Relaxed point defects in Nb4GaC2 (Cmcm)

Each is one defect in a periodic cell, named by the atoms that it adds and removes. Nearby atoms may have rearranged, and its site needn't be the most stable one. Unless it was free, the lattice is the bulk crystal's, which may come from another functional.

Cr in place of one C atom (C19CrGa10Nb40), relaxed in r2SCAN:
70
Lattice="-8.2533 -5.2831 0 16.5066 0 0 0 0 11.1959" pbc="T T T"
Nb -8.253 -5.282 0.007
Nb -5.052 -5.28 0.009
Nb 5.052 -5.28 0.009
Cr 8.253 -0.867 0.59
C -1.625 -1.468 0.7
C 1.625 -1.468 0.7
C 4.879 -1.427 0.694
C 11.627 -1.427 0.694
Nb 0 -2.86 1.183
Nb -3.307 -2.781 1.209
Nb 3.307 -2.781 1.209
Nb 6.617 -2.705 1.199
Nb 9.89 -2.705 1.199
Ga -4.996 -4.159 2.774
Ga -1.67 -4.168 2.791
Ga 1.67 -4.168 2.791
Ga 4.996 -4.159 2.774
Ga 8.253 -4.142 2.785
Nb 1.628 -0.904 2.805
Nb 4.927 -0.858 2.815
Nb 11.579 -0.858 2.815
Nb 14.879 -0.904 2.805
Nb 8.253 -0.845 3.021
Nb -3.315 -2.791 4.384
Nb 0 -2.812 4.396
Nb 3.315 -2.791 4.384
Nb 6.602 -2.803 4.414
Nb 9.905 -2.803 4.414
C -1.651 -1.468 4.912
C 1.651 -1.468 4.912
C 4.948 -1.451 4.91
C 11.559 -1.451 4.91
C 8.253 -1.487 5.019
Nb 0 -0.028 5.604
Nb 3.287 -0.02 5.6
Nb 6.585 -0.013 5.632
Nb 9.921 -0.013 5.632
Nb 13.219 -0.02 5.6
C -3.307 -3.853 6.269
C 0 -3.864 6.313
C 3.307 -3.853 6.269
C 6.605 -3.871 6.301
C 9.901 -3.871 6.301
Nb -1.647 -2.525 6.806
Nb 1.647 -2.525 6.806
Nb 4.95 -2.521 6.802
Nb 8.253 -2.549 6.839
Nb 11.556 -2.521 6.802
Nb -6.602 -4.439 8.403
Nb -3.33 -4.413 8.366
Nb 0 -4.45 8.436
Nb 3.33 -4.413 8.366
Nb 6.602 -4.439 8.403
Ga 0 -1.149 8.399
Ga 3.292 -1.144 8.387
Ga 6.58 -1.115 8.362
Ga 9.926 -1.115 8.362
Ga 13.214 -1.144 8.387
Nb -1.64 -2.527 9.984
Nb 1.64 -2.527 9.984
Nb 4.971 -2.487 9.972
Nb 8.253 -2.5 9.969
Nb 11.536 -2.487 9.972
C -3.409 -3.789 10.467
C 3.409 -3.789 10.467
C 6.619 -3.831 10.514
C 9.888 -3.831 10.514
C 0 -4 10.573
Nb -2.014 -5.226 11.079
Nb 2.014 -5.226 11.079

Pt in place of one Nb atom (C20Ga10Nb39Pt), relaxed in r2SCAN:
70
Lattice="-8.2533 -5.2831 0 16.5066 0 0 0 0 11.1959" pbc="T T T"
Nb 3.316 -0.002 0.015
Nb 13.191 -0.002 0.015
C -1.676 -1.417 0.686
C 1.676 -1.417 0.686
C 4.961 -1.44 0.703
C 8.253 -1.424 0.66
C 11.546 -1.44 0.703
Nb -3.286 -2.788 1.223
Nb 3.286 -2.788 1.223
Nb 6.61 -2.781 1.204
Nb 9.896 -2.781 1.204
Nb 0 -2.676 1.191
Ga -4.928 -4.165 2.799
Ga -1.478 -4.225 2.799
Ga 1.478 -4.225 2.799
Ga 4.928 -4.165 2.799
Ga 8.253 -4.197 2.799
Pt 8.253 -1.138 2.799
Nb 1.669 -0.851 2.799
Nb 5.002 -0.858 2.799
Nb 11.505 -0.858 2.799
Nb 14.837 -0.851 2.799
Nb -3.286 -2.788 4.375
Nb 3.286 -2.788 4.375
Nb 6.61 -2.781 4.393
Nb 9.896 -2.781 4.393
Nb 0 -2.676 4.407
C -1.676 -1.417 4.911
C 1.676 -1.417 4.911
C 4.961 -1.44 4.895
C 8.253 -1.424 4.938
C 11.546 -1.44 4.895
Nb -1.63 -5.278 5.63
Nb 1.63 -5.278 5.63
Nb 8.253 -5.266 5.611
Nb 3.316 -0.002 5.583
Nb 13.191 -0.002 5.583
C -3.296 -3.837 6.279
C 0 -3.819 6.265
C 3.296 -3.837 6.279
C 6.602 -3.843 6.289
C 9.904 -3.843 6.289
Nb -1.658 -2.498 6.806
Nb 1.658 -2.498 6.806
Nb 4.963 -2.506 6.789
Nb 8.253 -2.523 6.838
Nb 11.544 -2.506 6.789
Nb -6.591 -4.429 8.397
Nb -3.301 -4.4 8.397
Nb 0 -4.398 8.397
Nb 3.301 -4.4 8.397
Nb 6.591 -4.429 8.397
Ga 0 -1.129 8.397
Ga 3.322 -1.13 8.397
Ga 6.601 -1.116 8.397
Ga 9.906 -1.116 8.397
Ga 13.185 -1.13 8.397
Nb -1.658 -2.498 9.988
Nb 1.658 -2.498 9.988
Nb 4.963 -2.506 10.004
Nb 8.253 -2.523 9.956
Nb 11.544 -2.506 10.004
C -3.296 -3.837 10.515
C 0 -3.819 10.529
C 3.296 -3.837 10.515
C 6.602 -3.843 10.505
C 9.904 -3.843 10.505
Nb -1.63 -5.278 11.164
Nb 1.63 -5.278 11.164
Nb 8.253 -5.266 11.183

Pt in place of one Ga atom (C20Ga9Nb40Pt), relaxed in r2SCAN:
70
Lattice="-8.2533 -5.2831 0 16.5066 0 0 0 0 11.1959" pbc="T T T"
Nb 3.293 -0.003 0.006
Nb 13.221 -0.003 0.006
C -1.641 -1.44 0.687
C 1.649 -1.441 0.686
C 4.94 -1.427 0.69
C 8.257 -1.424 0.679
C 11.574 -1.426 0.69
Nb -3.3 -2.776 1.202
Nb 0.004 -2.788 1.201
Nb 3.307 -2.777 1.202
Nb 6.608 -2.736 1.189
Nb 9.906 -2.736 1.189
Ga -4.976 -4.152 2.8
Ga 4.983 -4.152 2.8
Pt 8.256 -4.153 2.8
Ga -1.652 -4.146 2.8
Ga 1.659 -4.146 2.8
Nb 1.629 -0.897 2.8
Nb 4.944 -0.856 2.8
Nb 8.256 -0.854 2.8
Nb 11.569 -0.855 2.8
Nb 14.885 -0.897 2.8
Nb -3.3 -2.776 4.398
Nb 0.004 -2.788 4.399
Nb 3.307 -2.776 4.398
Nb 6.608 -2.736 4.412
Nb 9.906 -2.736 4.412
C -1.641 -1.44 4.914
C 1.649 -1.441 4.914
C 4.94 -1.426 4.911
C 8.257 -1.424 4.922
C 11.574 -1.426 4.911
Nb -1.656 -5.276 5.606
Nb 1.663 -5.275 5.606
Nb 3.293 -0.003 5.594
Nb 13.221 -0.003 5.594
Nb 0.004 -0.022 5.653
C -3.308 -3.847 6.289
C 0.004 -3.846 6.292
C 3.315 -3.847 6.289
C 6.611 -3.839 6.287
C 9.903 -3.839 6.287
Nb -1.65 -2.515 6.804
Nb 1.657 -2.516 6.804
Nb 4.956 -2.507 6.808
Nb 8.257 -2.507 6.811
Nb 11.558 -2.506 6.807
Nb -6.598 -4.419 8.398
Nb -3.308 -4.417 8.398
Nb 0.003 -4.415 8.398
Nb 3.315 -4.417 8.398
Nb 6.606 -4.419 8.398
Ga 0.004 -1.143 8.398
Ga 3.299 -1.132 8.398
Ga 6.603 -1.12 8.398
Ga 9.911 -1.12 8.398
Ga 13.215 -1.132 8.398
Nb -1.65 -2.515 9.992
Nb 1.657 -2.516 9.992
Nb 4.956 -2.507 9.989
Nb 8.257 -2.507 9.986
Nb 11.558 -2.506 9.989
C -3.308 -3.847 10.507
C 0.004 -3.847 10.504
C 3.315 -3.848 10.507
C 6.611 -3.839 10.509
C 9.904 -3.839 10.509
Nb 0.004 -0.022 11.143
Nb -1.656 -5.276 11.19
Nb 1.663 -5.276 11.19

Pt in place of one C atom (C19Ga10Nb40Pt), relaxed in r2SCAN:
70
Lattice="-8.2533 -5.2831 0 16.5066 0 0 0 0 11.1959" pbc="T T T"
Nb -5.025 -5.255 0.028
Nb 5.025 -5.255 0.028
Nb 8.253 -5.263 0.006
C -1.639 -1.442 0.686
C 1.639 -1.442 0.686
C 4.903 -1.412 0.683
C 11.604 -1.412 0.683
Pt 8.253 -0.454 0.905
Nb 0 -2.794 1.147
Nb -3.314 -2.77 1.191
Nb 3.314 -2.77 1.191
Nb 6.571 -2.766 1.206
Nb 9.935 -2.766 1.206
Ga -4.962 -4.179 2.768
Ga -1.616 -4.187 2.776
Ga 1.616 -4.187 2.776
Ga 4.962 -4.179 2.768
Ga 8.253 -4.119 2.781
Nb 1.635 -0.886 2.796
Nb 4.978 -0.877 2.808
Nb 11.528 -0.877 2.808
Nb 14.871 -0.886 2.796
Nb 8.253 -0.974 3.244
Nb -3.31 -2.802 4.37
Nb 0 -2.81 4.393
Nb 3.31 -2.802 4.37
Nb 6.591 -2.865 4.457
Nb 9.915 -2.865 4.457
C -1.654 -1.473 4.893
C 1.654 -1.473 4.893
C 4.944 -1.478 4.908
C 11.563 -1.478 4.908
C 8.253 -1.566 5.193
Nb 0 -0.069 5.623
Nb 3.296 -0.038 5.594
Nb 13.21 -0.038 5.594
Nb 6.576 -0.036 5.661
Nb 9.93 -0.036 5.661
C -3.304 -3.862 6.242
C 3.304 -3.862 6.242
C 0 -3.862 6.29
C 6.595 -3.918 6.341
C 9.912 -3.918 6.341
Nb -1.649 -2.525 6.79
Nb 1.649 -2.525 6.79
Nb 4.949 -2.542 6.806
Nb 11.558 -2.542 6.806
Nb 8.253 -2.633 6.927
Nb -3.333 -4.397 8.344
Nb 3.333 -4.397 8.344
Ga 6.595 -1.111 8.35
Ga 9.912 -1.111 8.35
Nb -6.591 -4.469 8.445
Nb 6.591 -4.469 8.445
Nb 0 -4.425 8.41
Ga 0 -1.15 8.362
Ga 3.316 -1.146 8.352
Ga 13.19 -1.146 8.352
Nb -1.661 -2.466 9.961
Nb 1.661 -2.466 9.961
Nb 4.981 -2.476 9.961
Nb 8.253 -2.486 10.007
Nb 11.526 -2.476 9.961
C -3.41 -3.759 10.448
C 3.41 -3.759 10.448
C 0 -3.86 10.471
C 6.618 -3.83 10.514
C 9.888 -3.83 10.514
Nb -2.039 -5.257 10.87
Nb 2.039 -5.257 10.87

V in place of one Nb atom (C20Ga10Nb39V), relaxed in r2SCAN:
70
Lattice="-8.2533 -5.2831 0 16.5066 0 0 0 0 11.1959" pbc="T T T"
Nb -1.649 -5.281 0.004
Nb 1.649 -5.281 0.004
Nb 8.253 -5.281 0.002
C -1.651 -1.436 0.687
C 1.651 -1.436 0.687
C 4.951 -1.436 0.686
C 8.253 -1.437 0.698
C 11.556 -1.436 0.686
Nb -3.301 -2.772 1.205
Nb 0 -2.767 1.21
Nb 3.301 -2.772 1.205
Nb 6.6 -2.768 1.204
Nb 9.907 -2.768 1.204
Ga -1.645 -4.159 2.801
Ga 1.645 -4.159 2.801
Ga -4.956 -4.148 2.805
Ga 4.956 -4.148 2.805
Ga 8.253 -4.143 2.804
Nb 1.65 -0.863 2.8
Nb 4.951 -0.864 2.803
Nb 8.253 -0.886 2.828
Nb 11.555 -0.864 2.803
Nb 14.856 -0.863 2.8
Nb -3.302 -2.771 4.394
Nb 0 -2.769 4.396
Nb 3.302 -2.771 4.394
Nb 6.609 -2.768 4.412
Nb 9.897 -2.768 4.412
C -1.648 -1.436 4.911
C 1.648 -1.436 4.911
C 4.948 -1.436 4.915
C 11.558 -1.436 4.915
C 8.253 -1.471 4.987
Nb -4.959 -5.282 5.6
Nb 4.959 -5.282 5.6
Nb 8.253 -5.27 5.605
Nb 6.61 -0.007 5.61
Nb 9.897 -0.007 5.61
C -3.298 -3.848 6.291
C 0 -3.849 6.293
C 3.298 -3.848 6.291
C 6.64 -3.812 6.298
C 9.867 -3.812 6.298
V 8.253 -2.577 6.74
Nb -1.649 -2.512 6.805
Nb 1.649 -2.512 6.805
Nb 4.945 -2.515 6.808
Nb 11.561 -2.515 6.808
Ga 6.665 -1.181 8.326
Ga 9.841 -1.181 8.326
Nb -6.622 -4.381 8.384
Nb -3.282 -4.449 8.393
Nb 0 -4.408 8.406
Nb 3.282 -4.449 8.393
Nb 6.622 -4.381 8.384
Ga 0 -1.12 8.398
Ga 3.285 -1.114 8.392
Ga 13.221 -1.114 8.392
Nb -1.651 -2.512 9.987
Nb 1.651 -2.512 9.987
Nb 4.954 -2.501 9.974
Nb 8.253 -2.512 9.993
Nb 11.552 -2.501 9.974
C -3.305 -3.841 10.497
C 0 -3.842 10.515
C 3.305 -3.841 10.497
C 6.599 -3.838 10.509
C 9.908 -3.838 10.509
Nb -4.951 -5.279 11.189
Nb 4.951 -5.279 11.189

V in place of one Ga atom (C20Ga9Nb40V), relaxed in r2SCAN:
70
Lattice="-8.2533 -5.2831 0 16.5066 0 0 0 0 11.1959" pbc="T T T"
Nb 8.253 -5.275 0.023
C -1.648 -1.444 0.694
C 1.648 -1.444 0.694
C 4.944 -1.435 0.695
C 8.253 -1.43 0.67
C 11.563 -1.435 0.695
Nb -3.3 -2.773 1.215
Nb 0 -2.791 1.203
Nb 3.3 -2.773 1.215
Nb 6.629 -2.789 1.206
Nb 9.877 -2.789 1.206
Ga -4.984 -4.151 2.799
Ga -1.65 -4.167 2.799
Ga 1.65 -4.167 2.799
Ga 4.984 -4.151 2.799
V 8.253 -4.116 2.799
Nb 4.946 -0.867 2.799
Nb 8.253 -0.878 2.799
Nb 11.561 -0.867 2.799
Nb 1.592 -0.813 2.799
Nb 14.914 -0.813 2.799
Nb -3.3 -2.773 4.383
Nb 0 -2.791 4.395
Nb 3.3 -2.773 4.383
Nb 6.629 -2.789 4.392
Nb 9.877 -2.789 4.392
C -1.648 -1.444 4.904
C 1.648 -1.444 4.904
C 4.944 -1.435 4.903
C 8.253 -1.43 4.928
C 11.563 -1.435 4.903
Nb 8.253 -5.275 5.575
Nb 3.29 -0.002 5.604
Nb 6.596 -0.001 5.6
Nb 9.911 -0.001 5.6
Nb 13.216 -0.002 5.604
C 0 -3.853 6.288
C -3.296 -3.844 6.279
C 3.296 -3.844 6.279
C 6.605 -3.844 6.287
C 9.902 -3.844 6.287
Nb -1.647 -2.514 6.805
Nb 1.647 -2.514 6.805
Nb 4.945 -2.508 6.797
Nb 8.253 -2.507 6.813
Nb 11.561 -2.508 6.797
Nb -6.606 -4.417 8.397
Nb -3.312 -4.415 8.397
Nb 0 -4.425 8.397
Nb 3.312 -4.415 8.397
Nb 6.606 -4.417 8.397
Ga 0 -1.131 8.397
Ga 3.295 -1.131 8.397
Ga 6.592 -1.129 8.397
Ga 9.915 -1.129 8.397
Ga 13.212 -1.131 8.397
Nb -1.647 -2.514 9.989
Nb 1.647 -2.514 9.989
Nb 4.945 -2.508 9.997
Nb 8.253 -2.507 9.981
Nb 11.561 -2.508 9.997
C 0 -3.853 10.505
C -3.296 -3.844 10.515
C 3.296 -3.844 10.515
C 6.605 -3.844 10.507
C 9.902 -3.844 10.507
Nb 3.29 -0.002 11.19
Nb 6.596 -0.001 11.194
Nb 9.911 -0.001 11.194
Nb 13.216 -0.002 11.19

V in place of one C atom (C19Ga10Nb40V), relaxed in r2SCAN:
70
Lattice="-8.2533 -5.2831 0 16.5066 0 0 0 0 11.1959" pbc="T T T"
Nb -5.052 -5.275 0.017
Nb 5.052 -5.275 0.017
Nb 8.253 -5.275 0.009
V 8.253 -0.777 0.612
C -1.629 -1.457 0.7
C 1.629 -1.457 0.7
C 4.878 -1.428 0.688
C 11.629 -1.428 0.688
Nb -3.307 -2.776 1.211
Nb 0 -2.838 1.178
Nb 3.307 -2.776 1.211
Nb 6.608 -2.709 1.202
Nb 9.899 -2.709 1.202
Ga -4.993 -4.161 2.772
Ga -1.649 -4.181 2.778
Ga 1.649 -4.181 2.778
Ga 4.993 -4.161 2.772
Ga 8.253 -4.132 2.784
Nb 1.628 -0.898 2.807
Nb 4.938 -0.858 2.813
Nb 11.569 -0.858 2.813
Nb 14.878 -0.898 2.807
Nb 8.253 -0.881 3.074
Nb -3.31 -2.798 4.378
Nb 0 -2.818 4.398
Nb 3.31 -2.798 4.378
Nb 6.598 -2.816 4.425
Nb 9.908 -2.816 4.425
C -1.65 -1.472 4.91
C 1.65 -1.472 4.91
C 4.945 -1.458 4.907
C 11.562 -1.458 4.907
C 8.253 -1.5 5.047
Nb 0 -0.038 5.609
Nb 3.289 -0.027 5.596
Nb 6.582 -0.018 5.643
Nb 9.925 -0.018 5.643
Nb 13.217 -0.027 5.596
C -3.306 -3.857 6.265
C 0 -3.87 6.317
C 3.306 -3.857 6.265
C 6.602 -3.882 6.309
C 9.904 -3.882 6.309
Nb -1.646 -2.527 6.805
Nb 1.646 -2.527 6.805
Nb 4.948 -2.526 6.801
Nb 11.559 -2.526 6.801
Nb 8.253 -2.564 6.85
Nb -6.599 -4.445 8.409
Nb -3.33 -4.411 8.363
Nb 0 -4.449 8.446
Nb 3.33 -4.411 8.363
Nb 6.599 -4.445 8.409
Ga 0 -1.148 8.394
Ga 3.296 -1.145 8.379
Ga 6.581 -1.115 8.357
Ga 9.926 -1.115 8.357
Ga 13.21 -1.145 8.379
Nb -1.644 -2.511 9.981
Nb 1.644 -2.511 9.981
Nb 4.971 -2.486 9.967
Nb 8.253 -2.5 9.961
Nb 11.535 -2.486 9.967
C -3.412 -3.781 10.463
C 3.412 -3.781 10.463
C 6.618 -3.827 10.514
C 9.888 -3.827 10.514
C 0 -3.983 10.575
Nb -2.033 -5.223 11.04
Nb 2.033 -5.223 11.04
